Relaxed surfaces of KLi5Nb6O12 (P-3m1)

Miller indices refer to the conventional cell with roughly a = 2.9 Å, c = 32.5 Å. A slab's termination, or an adsorbate's site, needn't be the most stable one. Unless it was free, the lattice is the bulk crystal's, which may come from another functional.

A (0001) slab (2 K, 10 Li, 12 Nb and 24 O atoms), relaxed in r2SCAN:
48
Lattice="2.9212 0 0 0 5.0597 0 0 0 48.1089" pbc="T T F"
K 0 0.011 7.915
O 0 1.682 9.785
O 1.461 4.221 9.766
Nb 1.461 0.848 11.045
Nb 0 3.367 11.03
O 0 1.69 12.362
O 1.461 4.212 12.354
Li 1.461 2.534 13.623
Li 0 5.055 13.622
O 1.461 0.843 14.931
O 0 3.373 14.931
Nb 0 1.686 16.244
Nb 1.461 4.216 16.244
O 1.461 0.843 17.563
O 0 3.373 17.563
Li 0 0 18.841
Li 1.461 2.53 18.841
O 0 1.686 20.134
O 1.461 4.216 20.134
Nb 1.461 0.843 21.451
Nb 0 3.373 21.451
O 0 1.687 22.769
O 1.461 4.216 22.769
Li 0 0 24.054
Li 1.461 2.53 24.054
O 1.461 0.843 25.34
O 0 3.373 25.34
Nb 0 1.687 26.658
Nb 1.461 4.216 26.658
O 1.461 0.843 27.975
O 0 3.373 27.975
Li 0 0 29.268
Li 1.461 2.53 29.268
O 0 1.687 30.545
O 1.461 4.217 30.545
Nb 1.461 0.844 31.865
Nb 0 3.373 31.865
O 0 1.687 33.178
O 1.461 4.216 33.178
Li 1.461 2.534 34.487
Li 0 5.055 34.486
O 1.461 0.84 35.747
O 0 3.377 35.755
Nb 0 1.681 37.064
Nb 1.461 4.223 37.079
O 1.461 0.848 38.323
O 0 3.368 38.343
K 1.461 2.519 40.194

A (10-10) slab (5 K, 25 Li, 30 Nb and 60 O atoms), relaxed in r2SCAN:
120
Lattice="2.9212 0 0 0 32.5489 0 0 0 29.0525" pbc="T T F"
Nb 1.461 29.226 7.88
Nb 1.461 8.462 7.956
Nb 1.461 18.883 7.962
O 0 30.59 8.535
K 1.461 0.268 8.733
O 0 7.135 8.697
O 0 9.786 8.707
O 0 17.556 8.709
O 0 20.21 8.709
O 0 27.942 8.681
Li 1.461 11.108 9.642
Li 1.461 16.229 9.642
Li 1.461 21.538 9.645
Li 1.461 26.647 9.641
Li 1.461 5.809 9.654
O 0 1.969 10.198
Nb 0 29.308 10.329
O 0 4.571 10.365
Nb 0 8.454 10.38
O 0 12.351 10.386
O 0 14.983 10.386
Nb 0 18.883 10.383
O 0 22.779 10.391
O 0 25.409 10.386
Nb 1.461 3.22 11.045
Nb 1.461 13.667 11.108
Nb 1.461 24.097 11.111
O 1.461 30.582 11.136
O 1.461 7.145 11.211
O 1.461 9.759 11.219
O 1.461 17.575 11.218
O 1.461 20.191 11.219
O 1.461 28.007 11.189
K 0 0.001 11.78
Li 0 5.781 11.998
Li 0 11.095 12.003
Li 0 16.236 12.002
Li 0 21.532 12.006
Li 0 26.678 11.994
O 1.461 1.941 12.747
O 1.461 4.51 12.78
O 1.461 12.368 12.804
O 1.461 14.965 12.805
O 1.461 22.803 12.81
O 1.461 25.401 12.804
Nb 1.461 8.445 12.897
Nb 1.461 18.883 12.899
Nb 1.461 29.322 12.876
Nb 0 3.212 13.622
Nb 0 13.666 13.644
Nb 0 24.105 13.647
O 0 7.121 13.723
O 0 9.768 13.726
O 0 17.56 13.728
O 0 20.207 13.728
O 0 28.009 13.728
O 0 30.617 13.702
K 1.461 0 14.526
Li 1.461 5.818 14.523
Li 1.461 11.052 14.527
Li 1.461 16.274 14.526
Li 1.461 21.497 14.526
Li 1.461 26.731 14.529
O 0 4.54 15.325
O 0 12.342 15.325
O 0 14.989 15.325
O 0 22.781 15.327
O 0 25.428 15.329
O 0 1.932 15.35
Nb 0 8.443 15.405
Nb 0 18.883 15.408
Nb 0 29.337 15.431
Nb 1.461 3.227 16.176
O 1.461 7.148 16.248
O 1.461 9.746 16.242
Nb 1.461 13.666 16.153
O 1.461 17.584 16.248
O 1.461 20.181 16.248
Nb 1.461 24.104 16.156
O 1.461 28.039 16.272
O 1.461 30.608 16.306
Li 0 11.017 17.046
Li 0 21.454 17.049
Li 0 5.871 17.058
Li 0 16.313 17.05
Li 0 26.768 17.054
K 0 -0.001 17.273
O 1.461 12.358 17.834
O 1.461 14.974 17.834
O 1.461 22.789 17.834
O 1.461 25.403 17.841
O 1.461 1.967 17.917
O 1.461 4.542 17.864
Nb 1.461 8.452 17.941
Nb 1.461 18.882 17.945
Nb 1.461 29.328 18.008
Nb 0 3.241 18.723
O 0 7.14 18.666
O 0 9.77 18.661
Nb 0 13.666 18.67
O 0 17.565 18.667
O 0 20.198 18.667
Nb 0 24.095 18.672
O 0 27.978 18.687
O 0 30.58 18.855
Li 1.461 5.902 19.412
Li 1.461 11.011 19.407
Li 1.461 16.32 19.411
Li 1.461 21.441 19.41
Li 1.461 26.74 19.398
O 0 12.339 20.343
O 0 14.993 20.344
O 0 22.763 20.346
K 1.461 32.28 20.319
O 0 4.607 20.371
O 0 25.414 20.355
O 0 1.959 20.518
Nb 1.461 13.666 21.091
Nb 1.461 24.087 21.097
Nb 1.461 3.323 21.173

A (01-11) slab (5 K, 25 Li, 30 Nb and 60 O atoms), relaxed in r2SCAN with the first 61 atoms held:
120
Lattice="2.9212 0 0 -1.4606 32.6471 0 0 0 30.3233" pbc="T T F"
Nb 1.461 19.279 12.017
Li 0 6.233 12.185
O 0 28.414 12.153
O 1.461 15.401 12.319
O 1.461 12.772 12.523
Nb 0 24.538 12.454
K 0 0.392 12.639
Nb 1.461 8.894 12.824
O 0 20.659 12.756
O 0 18.03 12.96
O 1.461 5.017 13.126
Li 1.461 27.199 13.093
O 1.461 2.402 13.329
Nb 0 14.152 13.262
Li 1.461 22.007 13.497
O 0 10.274 13.563
Nb 0 29.86 13.732
O 0 7.644 13.767
Li 1.461 16.814 13.901
O 0 25.983 14.034
Nb 0 3.767 14.069
O 0 23.354 14.238
Li 1.461 11.621 14.304
Nb 0 19.475 14.539
O 1.461 31.225 14.472
Li 1.461 6.429 14.708
O 1.461 28.61 14.675
O 0 15.597 14.841
O 0 12.968 15.045
Nb 1.461 24.734 14.977
K 1.461 0.588 15.162
Nb 0 9.09 15.347
O 1.461 20.855 15.278
O 1.461 18.226 15.482
O 0 5.213 15.648
Li 0 27.395 15.616
Nb 1.461 14.348 15.784
O 0 2.598 15.851
Li 0 22.203 16.019
O 1.461 10.47 16.085
O 1.461 7.841 16.29
Nb 1.461 30.056 16.255
Li 0 17.01 16.423
Nb 1.461 3.963 16.591
O 1.461 26.179 16.556
Li 0 11.817 16.826
O 1.461 23.55 16.76
O 0 31.421 16.994
Nb 1.461 19.672 17.062
Li 0 6.625 17.23
O 0 28.806 17.198
O 1.461 15.793 17.363
Nb 0 24.93 17.499
O 1.461 13.164 17.568
K 0 0.784 17.684
O 0 21.051 17.8
Nb 1.461 9.286 17.869
O 0 18.422 18.005
Li 1.461 27.591 18.138
O 1.461 5.409 18.17
Nb 0 14.544 18.306
Nb 1.461 8.49 7.911
O 0 9.863 8.542
O 0 7.232 8.758
Nb 0 29.364 8.772
O 1.461 30.773 9.309
Li 1.461 11.32 9.43
K 1.46 0.336 9.56
Nb 0 19.144 9.602
O 1.461 28.155 9.678
Li 1.461 5.974 9.861
O 0 15.082 9.964
O 0 12.547 10.108
Nb 0 8.691 10.324
O 1.461 20.509 10.264
O 1.461 17.894 10.434
O 0 4.81 10.698
Nb 1.461 13.94 10.702
O 0 2.202 10.821
Li 0 26.941 10.757
O 1.461 10.05 11.052
Li 0 21.896 11.14
Li 0 16.531 11.189
Nb 1.461 29.661 11.201
O 1.461 7.455 11.261
Nb 1.461 3.539 11.516
O 1.461 25.784 11.623
Li 0 11.486 11.796
O 1.461 23.176 11.824
O 0 31.012 11.909
O 1.461 2.812 18.416
O 0 10.645 18.5
Li 1.461 22.385 18.527
O 0 8.036 18.702
Nb 0 30.283 18.807
Li 1.461 17.206 18.87
Nb 0 4.164 19.122
O 0 26.361 19.064
Li 1.461 11.933 19.184
O 0 23.751 19.264
O 1.461 31.618 19.503
Li 1.461 6.892 19.56
Nb 0 19.885 19.582
O 1.461 29.009 19.625
O 0 15.992 19.904
Nb 1.461 25.122 20.001
O 0 13.309 20.062
O 1.461 21.236 20.216
O 1.461 18.615 20.422
Li 0 27.845 20.465
O 0 5.666 20.647
Nb 1.461 14.666 20.749
K 1.461 0.844 20.76
Li 0 22.547 20.909
O 0 3.052 21.017
Li 0 17.527 21.067
Nb 1.461 4.46 21.552
O 1.461 26.574 21.563
O 1.461 23.922 21.767
Nb 0 25.309 22.41

A (10-11) slab (5 K, 25 Li, 30 Nb and 60 O atoms), relaxed in r2SCAN with the first 61 atoms held:
120
Lattice="2.9212 0 0 1.4606 32.6471 0 0 0 30.3234" pbc="T T F"
Nb 1.461 7.979 12.017
O 1.461 30.18 12.051
Li 2.921 21.026 12.186
O 1.461 11.857 12.319
Nb 2.921 2.722 12.454
O 1.461 14.486 12.523
Li 2.921 26.218 12.589
O 2.921 6.599 12.756
Nb 1.461 18.365 12.824
O 2.921 9.228 12.96
K 2.921 32.059 13.043
O 1.461 22.243 13.126
Nb 2.921 13.106 13.262
O 1.461 24.872 13.33
Li 1.461 5.252 13.497
O 2.921 16.985 13.563
Nb 1.461 28.749 13.632
O 2.921 19.614 13.767
Li 1.461 10.444 13.901
O 2.921 1.291 14.035
Nb 2.921 23.492 14.069
O 2.921 3.906 14.238
Li 1.461 15.637 14.304
O 2.921 27.369 14.37
Nb 2.921 7.783 14.539
O 2.921 29.983 14.573
Li 1.461 20.83 14.708
O 2.921 11.661 14.841
Nb 1.461 2.526 14.977
O 2.921 14.29 15.045
Li 1.461 26.022 15.111
O 1.461 6.403 15.278
Nb 2.921 18.169 15.347
O 1.461 9.032 15.482
O 2.921 22.047 15.648
K 1.461 31.863 15.565
Nb 1.461 12.91 15.784
O 2.921 24.676 15.852
Li 2.921 5.056 16.019
O 1.461 16.789 16.085
Nb 2.921 28.553 16.154
O 1.461 19.418 16.29
Li 2.921 10.248 16.423
O 1.461 1.095 16.557
Nb 1.461 23.296 16.591
O 1.461 3.71 16.76
Li 2.921 15.441 16.826
O 1.461 27.173 16.892
Nb 1.461 7.587 17.062
O 1.461 29.787 17.096
Li 2.921 20.634 17.23
O 1.461 11.465 17.363
Nb 2.921 2.33 17.499
O 1.461 14.094 17.568
Li 2.921 25.826 17.634
O 2.921 6.207 17.8
Nb 1.461 17.973 17.869
O 2.921 8.836 18.005
K 2.921 31.667 18.088
O 1.461 21.851 18.17
Nb 2.921 12.714 18.306
Nb 1.461 18.743 7.916
O 2.921 17.356 8.559
Nb 1.461 29.082 8.672
O 2.921 20.011 8.764
Li 1.461 10.961 9.255
Li 1.461 15.982 9.415
O 2.921 27.738 9.366
O 2.921 30.385 9.433
Nb 2.921 8.102 9.574
Li 1.461 21.273 9.836
O 2.921 12.049 9.902
K 1.46 32.558 9.995
O 2.921 14.671 10.107
Li 1.461 26.351 10.243
O 1.461 6.745 10.259
Nb 2.921 18.557 10.323
O 1.461 9.428 10.419
Nb 1.461 13.319 10.741
O 2.921 22.437 10.707
O 2.921 25.054 10.914
O 1.461 17.186 11.06
Nb 2.921 28.976 11.114
Li 2.921 5.369 11.161
O 1.461 19.797 11.261
O 1.461 1.51 11.549
Li 2.921 10.64 11.453
Nb 1.461 23.689 11.54
O 1.461 4.096 11.833
Li 2.921 15.818 11.796
O 1.461 27.597 11.85
O 1.461 24.463 18.361
Li 1.461 4.915 18.528
O 2.921 16.612 18.499
O 2.921 19.222 18.705
Nb 1.461 28.38 18.709
O 2.921 0.892 19.117
Li 1.461 9.967 19.134
Nb 2.921 23.096 19.098
Li 1.461 15.328 19.185
O 2.921 3.466 19.285
O 2.921 26.993 19.32
Nb 2.921 7.377 19.62
Li 1.461 20.382 19.58
O 2.921 29.589 19.605
O 2.921 11.329 19.889
Nb 1.461 2.108 20.027
Li 1.461 25.718 19.971
O 2.921 13.945 20.059
O 1.461 5.985 20.209
O 1.461 8.519 20.359
Nb 1.461 12.579 20.722
O 2.921 21.647 20.664
Li 2.921 4.757 20.88
O 2.921 24.293 20.864
K 1.461 31.222 21.137
Nb 1.461 22.914 21.508
O 1.461 0.715 21.735
O 1.461 3.346 21.773
Nb 2.921 2.022 22.477

A (01-13) slab (5 K, 25 Li, 30 Nb and 60 O atoms), relaxed in r2SCAN with the first 40 atoms held:
120
Lattice="2.9212 0 0 -1.4606 33.422 0 0 0 27.7804" pbc="T T F"
O 0 28.777 11.693
O 1.461 2.091 11.854
O 0 12.795 11.956
O 1.461 23.514 12.054
Nb 0 3.552 12.379
Nb 1.461 14.27 12.478
Li 1.461 6.28 12.609
Nb 0 24.99 12.576
Li 0 16.998 12.708
Nb 0 9.007 12.839
Li 1.461 27.717 12.806
Nb 1.461 19.726 12.937
Nb 0 30.444 13.036
O 1.461 10.482 13.361
O 0 21.202 13.459
O 1.461 31.905 13.561
O 0 5.22 13.722
O 1.461 15.938 13.821
K 1.461 0.574 13.939
Li 0 11.926 13.89
O 0 26.657 13.919
O 1.461 7.914 13.96
Li 1.461 22.645 13.989
O 0 18.633 14.058
O 1.461 29.351 14.157
O 0 2.666 14.318
O 1.461 13.369 14.42
O 0 24.089 14.518
Nb 1.461 4.127 14.843
Nb 0 14.845 14.941
Nb 1.461 25.564 15.04
Li 0 6.854 15.073
Li 1.461 17.573 15.171
Nb 1.461 9.581 15.303
Li 0 28.291 15.27
Nb 0 20.301 15.401
Nb 1.461 31.019 15.5
O 0 11.057 15.825
O 1.461 21.776 15.923
O 0 32.48 16.025
Nb 0 7.948 8.024
Nb 1.461 18.672 8.086
Li 0 15.793 8.196
Nb 0 29.326 8.152
K 0 33.006 8.232
Li 1.461 26.477 8.3
O 1.461 9.404 8.471
O 1.461 30.787 8.525
O 0 20.124 8.561
O 0 3.959 8.977
O 1.461 6.838 9.039
O 1.461 14.813 8.997
Li 0 10.861 9.109
O 0 17.489 9.121
O 0 25.518 9.093
Li 1.461 21.566 9.206
O 1.461 28.183 9.216
O 0 1.482 9.348
O 1.461 12.249 9.593
O 0 22.958 9.695
Nb 1.461 2.907 9.848
Li 0 5.574 9.962
Nb 0 13.678 10.017
Nb 1.461 24.385 10.118
Li 1.461 16.438 10.314
Nb 1.461 8.454 10.395
Li 0 27.146 10.421
Nb 0 19.164 10.484
Nb 1.461 29.883 10.557
O 0 9.915 10.927
O 1.461 20.626 11.015
O 0 31.297 11.073
O 1.461 4.599 11.255
K 1.461 33.37 11.306
Li 1.461 11.373 11.438
O 0 15.337 11.355
O 0 7.373 11.501
Li 0 22.079 11.541
O 1.461 26.054 11.451
O 1.461 18.048 11.594
O 1.461 5.8 16.209
Li 1.461 12.479 16.342
O 0 16.477 16.282
O 0 8.518 16.426
Li 0 23.154 16.45
O 1.461 27.206 16.375
O 1.461 19.236 16.508
K 0 1.201 16.575
O 0 29.974 16.624
O 1.461 3.273 16.807
O 0 13.934 16.852
O 1.461 24.676 16.954
Nb 0 4.685 17.329
Nb 1.461 15.393 17.387
Li 1.461 7.411 17.468
Nb 0 26.124 17.481
Nb 0 10.178 17.762
Li 0 18.25 17.831
Nb 1.461 20.897 17.899
Li 1.461 28.996 17.91
Nb 0 31.663 18.031
O 1.461 11.607 18.185
O 0 22.358 18.278
O 1.461 33.088 18.532
O 0 6.383 18.672
Li 0 12.99 18.672
O 1.461 17.009 18.742
O 1.461 9.049 18.786
O 0 19.872 18.798
Li 1.461 23.669 18.765
O 0 27.746 18.843
O 1.461 30.612 18.9
O 1.461 14.44 19.309
O 0 3.777 19.359
O 0 25.199 19.416
Li 0 8.082 19.588
K 1.461 1.557 19.654
Nb 1.461 5.237 19.736
Nb 0 15.896 19.757
Nb 1.461 26.641 19.855

A (10-12) slab (5 K, 25 Li, 30 Nb and 60 O atoms), relaxed in r2SCAN with the first 58 atoms held:
120
Lattice="2.9212 0 0 0 32.9398 0 0 0 29.8922" pbc="T T F"
Nb 1.461 1.791 12.113
Nb 0 7.066 12.079
O 0 18.921 12.216
O 1.461 24.197 12.182
Li 1.461 14.916 12.446
K 0 31.385 12.446
O 1.461 5.634 12.71
O 0 10.91 12.677
Nb 0 22.765 12.813
Nb 1.461 28.04 12.78
O 1.461 8.239 13.115
O 0 13.515 13.082
Li 1.461 20.062 13.246
Li 0 4.234 13.346
O 0 26.607 13.41
O 1.461 0.244 13.579
Nb 1.461 12.083 13.713
Nb 0 17.359 13.68
O 0 29.199 13.813
O 1.461 2.835 13.982
Li 1.461 25.208 14.046
Li 0 9.38 14.146
O 1.461 15.927 14.31
O 0 21.203 14.277
Nb 0 1.402 14.613
Nb 1.461 6.677 14.579
O 1.461 18.533 14.715
O 0 23.809 14.682
Li 0 14.527 14.946
K 1.461 30.997 14.946
O 0 5.245 15.21
O 1.461 10.521 15.177
Nb 1.461 22.377 15.313
Nb 0 27.652 15.279
O 0 7.851 15.615
O 1.461 13.127 15.582
Li 0 19.674 15.746
Li 1.461 3.846 15.846
O 1.461 26.219 15.91
O 0 32.795 16.079
Nb 0 11.694 16.213
Nb 1.461 16.971 16.179
O 1.461 28.81 16.313
O 0 2.447 16.482
Li 0 24.82 16.546
Li 1.461 8.992 16.646
O 0 15.538 16.81
O 1.461 20.815 16.777
Nb 1.461 1.014 17.113
Nb 0 6.289 17.079
O 0 18.144 17.215
O 1.461 23.42 17.182
Li 1.461 14.138 17.446
K 0 30.608 17.446
O 1.461 4.856 17.71
O 0 10.132 17.677
Nb 0 21.988 17.813
Nb 1.461 27.263 17.779
Nb 1.461 28.756 7.846
O 0 27.377 8.437
O 0 29.997 8.694
Nb 0 18.057 8.797
Li 1.461 25.895 9.221
O 1.461 16.639 9.36
O 0 22.099 9.455
K 1.461 32.11 9.451
Li 0 10.251 9.553
Nb 1.461 7.376 9.652
O 1.461 19.246 9.721
O 0 24.616 9.794
Li 0 15.238 10.097
O 0 5.971 10.231
O 1.461 11.286 10.283
Nb 1.461 23.185 10.277
Nb 0 28.465 10.278
Li 0 20.553 10.545
O 0 8.633 10.597
O 1.461 13.882 10.691
O 1.461 27.05 10.909
Li 1.461 4.528 11.026
O 0 0.652 11.118
Nb 0 12.487 11.218
Nb 1.461 17.745 11.199
O 1.461 29.599 11.283
O 0 3.209 11.599
Li 0 25.548 11.557
Li 1.461 9.762 11.72
O 0 16.323 11.838
O 1.461 21.627 11.783
O 1.461 7.426 18.109
O 0 12.731 18.054
Li 1.461 19.292 18.172
Li 0 3.506 18.335
O 0 25.845 18.293
O 1.461 32.394 18.609
Nb 1.461 11.309 18.693
Nb 0 16.567 18.674
O 0 28.401 18.774
Li 1.461 24.526 18.866
O 1.461 2.004 18.983
O 1.461 15.172 19.201
Li 0 8.501 19.347
O 0 20.421 19.295
Nb 0 0.589 19.614
Nb 1.461 5.869 19.615
O 1.461 17.768 19.609
O 0 23.083 19.661
Li 0 13.816 19.795
O 0 4.438 20.098
O 1.461 9.808 20.171
Nb 1.461 21.678 20.24
Li 0 18.803 20.339
O 0 6.955 20.437
K 1.461 29.884 20.441
O 1.461 12.415 20.532
Li 1.461 3.159 20.671
Nb 0 10.997 21.095
O 0 31.997 21.199
O 0 1.677 21.456
Nb 1.461 0.298 22.046

A (01-12) slab (5 K, 25 Li, 30 Nb and 60 O atoms), relaxed in r2SCAN with the first 55 atoms held:
120
Lattice="2.9212 0 0 0 32.9398 0 0 0 29.6923" pbc="T T F"
Nb 0 30.242 12.079
O 1.461 13.112 12.182
O 0 18.388 12.215
Li 0 6.566 12.346
Li 1.461 22.394 12.446
O 0 26.4 12.677
O 1.461 31.66 12.712
Nb 1.461 9.268 12.78
Nb 0 14.544 12.813
O 0 23.794 13.082
O 1.461 29.068 13.115
K 0 0.777 13.246
Li 1.461 17.247 13.246
O 1.461 5.426 13.377
O 0 10.7 13.41
Nb 0 19.95 13.679
Nb 1.461 25.226 13.713
O 1.461 2.834 13.78
O 0 8.095 13.815
Li 1.461 12.1 14.046
Li 0 27.928 14.146
O 0 16.106 14.277
O 1.461 21.383 14.31
Nb 0 4.252 14.413
Nb 1.461 30.631 14.579
O 0 13.5 14.682
O 1.461 18.777 14.715
Li 1.461 6.954 14.846
Li 0 22.782 14.946
O 1.461 26.788 15.177
O 0 32.049 15.212
Nb 0 9.657 15.279
Nb 1.461 14.933 15.313
O 1.461 24.182 15.582
O 0 29.457 15.615
K 1.461 1.166 15.746
Li 0 17.636 15.746
O 0 5.814 15.877
O 1.461 11.089 15.91
Nb 1.461 20.339 16.179
Nb 0 25.615 16.212
O 0 3.223 16.28
O 1.461 8.483 16.315
Li 0 12.489 16.546
Li 1.461 28.317 16.646
O 1.461 16.495 16.777
O 0 21.771 16.81
Nb 1.461 4.641 16.913
Nb 0 31.019 17.079
O 1.461 13.889 17.182
O 0 19.165 17.215
Li 0 7.343 17.346
Li 1.461 23.171 17.446
O 0 27.177 17.676
O 1.461 32.437 17.712
Nb 1.461 8.514 7.911
O 0 9.945 8.445
Li 1.461 16.382 8.661
Nb 0 19.265 8.763
O 0 7.319 8.852
Li 1.461 11.38 9.195
O 1.461 20.679 9.344
O 0 15.341 9.382
Li 0 27.028 9.557
Nb 1.461 29.854 9.639
O 1.461 18.007 9.707
O 0 12.736 9.783
Li 1.461 6.131 10.05
Li 0 22.067 10.09
O 0 31.279 10.119
K 1.461 0.533 10.171
Nb 0 8.885 10.3
Nb 1.461 14.132 10.313
O 1.461 26.014 10.28
O 0 28.644 10.62
O 1.461 23.423 10.691
Li 0 16.869 10.818
O 1.461 10.309 10.929
O 0 5.048 10.974
Nb 1.461 19.578 11.19
Nb 0 24.815 11.219
O 0 2.46 11.292
O 1.461 7.724 11.328
Li 0 11.726 11.56
Li 1.461 27.533 11.729
O 1.461 15.69 11.772
O 0 20.997 11.829
Nb 1.461 3.837 11.888
Nb 1.461 10.045 17.784
Nb 0 15.316 17.799
O 0 24.599 18.059
O 1.461 29.9 18.127
O 0 11.452 18.307
K 0 1.59 18.411
O 1.461 6.186 18.38
Li 1.461 18.126 18.428
O 0 8.864 18.707
Nb 0 20.751 18.711
Nb 1.461 26.009 18.693
O 1.461 3.649 18.822
Li 1.461 12.78 18.891
O 1.461 22.184 19.195
O 0 16.819 19.276
Li 0 28.835 19.334
Nb 0 5.03 19.425
O 1.461 19.669 19.535
O 0 14.226 19.647
Li 1.461 7.772 19.659
Nb 1.461 31.486 19.654
Li 0 23.451 19.788
Nb 1.461 15.638 20.201
O 1.461 27.518 20.176
O 0 32.878 20.257
O 0 30.375 20.445
O 1.461 24.934 20.547
O 0 6.641 20.835
Nb 0 26.337 21.098
O 0 4.054 21.4
K 1.461 1.787 21.477
Nb 1.461 5.5 21.827

A (01-12) slab (5 K, 25 Li, 30 Nb and 60 O atoms), relaxed in r2SCAN with the first 72 atoms held:
120
Lattice="2.9212 0 0 0 32.9398 0 0 0 31.4919" pbc="T T F"
Nb 0 30.242 12.079
O 1.461 13.112 12.182
O 0 18.388 12.215
Li 0 6.566 12.346
Li 1.461 22.394 12.446
O 0 26.4 12.677
O 1.461 31.66 12.712
Nb 1.461 9.268 12.78
Nb 0 14.544 12.813
O 0 23.794 13.082
O 1.461 29.068 13.115
K 0 0.777 13.246
Li 1.461 17.247 13.246
O 1.461 5.426 13.377
O 0 10.7 13.41
Nb 0 19.95 13.679
Nb 1.461 25.226 13.713
O 1.461 2.834 13.78
O 0 8.095 13.815
Li 1.461 12.1 14.046
Li 0 27.928 14.146
O 0 16.106 14.277
O 1.461 21.383 14.31
Nb 0 4.252 14.413
Nb 1.461 30.631 14.579
O 0 13.5 14.682
O 1.461 18.777 14.715
Li 1.461 6.954 14.846
Li 0 22.782 14.946
O 1.461 26.788 15.177
O 0 32.049 15.212
Nb 0 9.657 15.279
Nb 1.461 14.933 15.313
O 1.461 24.182 15.582
O 0 29.457 15.615
K 1.461 1.166 15.746
Li 0 17.636 15.746
O 0 5.814 15.877
O 1.461 11.089 15.91
Nb 1.461 20.339 16.179
Nb 0 25.615 16.212
O 0 3.223 16.28
O 1.461 8.483 16.315
Li 0 12.489 16.546
Li 1.461 28.317 16.646
O 1.461 16.495 16.777
O 0 21.771 16.81
Nb 1.461 4.641 16.913
Nb 0 31.019 17.079
O 1.461 13.889 17.182
O 0 19.165 17.215
Li 0 7.343 17.346
Li 1.461 23.171 17.446
O 0 27.177 17.676
O 1.461 32.437 17.712
Nb 1.461 10.045 17.779
Nb 0 15.321 17.813
O 0 24.571 18.082
O 1.461 29.846 18.115
K 0 1.554 18.246
Li 1.461 18.024 18.246
O 1.461 6.203 18.377
O 0 11.478 18.41
Nb 0 20.727 18.679
Nb 1.461 26.003 18.712
O 1.461 3.611 18.779
O 0 8.872 18.815
Li 1.461 12.878 19.046
Li 0 28.706 19.146
O 0 16.883 19.277
O 1.461 22.16 19.31
Nb 0 5.029 19.412
Nb 1.461 8.499 7.911
O 0 9.918 8.438
O 0 7.308 8.853
Li 1.461 11.438 9.194
O 0 15.289 9.503
Nb 1.461 29.796 9.671
O 0 12.726 9.77
Li 1.461 6.135 10.048
O 0 31.231 10.114
K 1.461 0.515 10.174
Nb 0 8.882 10.301
Nb 1.461 14.149 10.283
O 0 28.656 10.645
Li 0 16.638 10.807
O 1.461 10.294 10.926
O 0 5.04 10.973
O 0 2.45 11.292
O 1.461 7.72 11.33
Nb 1.461 19.614 11.263
Li 0 11.776 11.544
O 1.461 15.724 11.794
O 0 21.031 11.814
Li 1.461 27.457 11.806
Nb 1.461 3.833 11.886
Nb 1.461 31.438 19.606
Li 1.461 7.814 19.686
O 0 14.24 19.678
O 1.461 19.547 19.698
Li 0 23.495 19.948
Nb 1.461 15.657 20.229
O 1.461 27.551 20.162
O 0 32.822 20.2
O 0 30.231 20.519
O 1.461 24.978 20.566
Li 0 18.633 20.685
O 0 6.616 20.847
Nb 1.461 21.123 21.209
Nb 0 26.389 21.191
K 1.461 1.817 21.318
O 0 4.04 21.378
Li 1.461 29.137 21.444
O 0 22.545 21.722
Nb 1.461 5.475 21.821
O 0 19.983 21.989
Li 1.461 23.833 22.298
O 0 27.963 22.639
O 0 25.353 23.054
Nb 1.461 26.772 23.581
